Relaxed crystal structures

Ca6Zn2O (P21/c), relaxed in r2SCAN+rVV10:
{"group": "P2_1/c", "cell": {"a": 6.764, "b": 7.236, "c": 11.879, "beta": 123.39}, "sites": [["Ca", "4e", 0.1398, 0.0197, 0.2368], ["Ca", "4e", 0.2227, 0.7097, 0.0468], ["Ca", "4e", 0.3411, 0.1828, 0.0462], ["Zn", "4e", 0.2804, 0.0793, 0.7504], ["O", "2a", 0, 0, 0]]}

Ca6Cd2O (C2/m), relaxed in r2SCAN+rVV10:
{"group": "C2/m", "cell": {"a": 12.149, "b": 7.053, "c": 7.135, "beta": 125.92}, "sites": [["Ca", "4i", 0.2405, 0, 0.1821], ["Ca", "8j", 0.0309, 0.2409, 0.2701], ["Cd", "4i", 0.2498, 0, 0.7488], ["O", "2a", 0, 0, 0]]}

Sr6Cd2O (P21/c), relaxed in r2SCAN+rVV10:
{"group": "P2_1/c", "cell": {"a": 7.626, "b": 7.754, "c": 12.896, "beta": 125.64}, "sites": [["Sr", "4e", 0.1599, 0.0097, 0.2388], ["Sr", "4e", 0.236, 0.7253, 0.0409], ["Sr", "4e", 0.318, 0.1997, 0.0418], ["Cd", "4e", 0.2607, 0.0493, 0.7501], ["O", "2a", 0, 0, 0]]}

Sr6Zn2O (P21/c), relaxed in r2SCAN+rVV10:
{"group": "P2_1/c", "cell": {"a": 7.279, "b": 7.917, "c": 12.683, "beta": 123.97}, "sites": [["Sr", "4e", 0.1298, 0.0238, 0.2369], ["Sr", "4e", 0.2212, 0.7083, 0.0523], ["Sr", "4e", 0.3474, 0.1764, 0.0516], ["Zn", "4e", 0.2822, 0.087, 0.7487], ["O", "2a", 0, 0, 0]]}

Mg6Cd2O (Fm-3m), relaxed in r2SCAN+rVV10:
{"group": "Fm-3m", "cell": {"a": 8.708}, "sites": [["Mg", "24e", 0.2489, 0, 0], ["Cd", "8c", 0.25, 0.25, 0.25], ["O", "4a", 0, 0, 0]]}

Mg3Cd (Pm-3m), relaxed in r2SCAN+rVV10:
{"group": "Pm-3m", "cell": {"a": 4.405}, "sites": [["Cd", "1a", 0, 0, 0], ["Mg", "3c", 0, 0.5, 0.5]]}

Ba6Zn2O (P21/c), relaxed in r2SCAN+rVV10:
{"group": "P2_1/c", "cell": {"a": 7.67, "b": 8.19, "c": 13.36, "beta": 124.24}, "sites": [["Ba", "4e", 0.1273, 0.0217, 0.234], ["Ba", "4e", 0.2271, 0.7091, 0.053], ["Ba", "4e", 0.3503, 0.1818, 0.0551], ["Zn", "4e", 0.2824, 0.0838, 0.7485], ["O", "2a", 0, 0, 0]]}
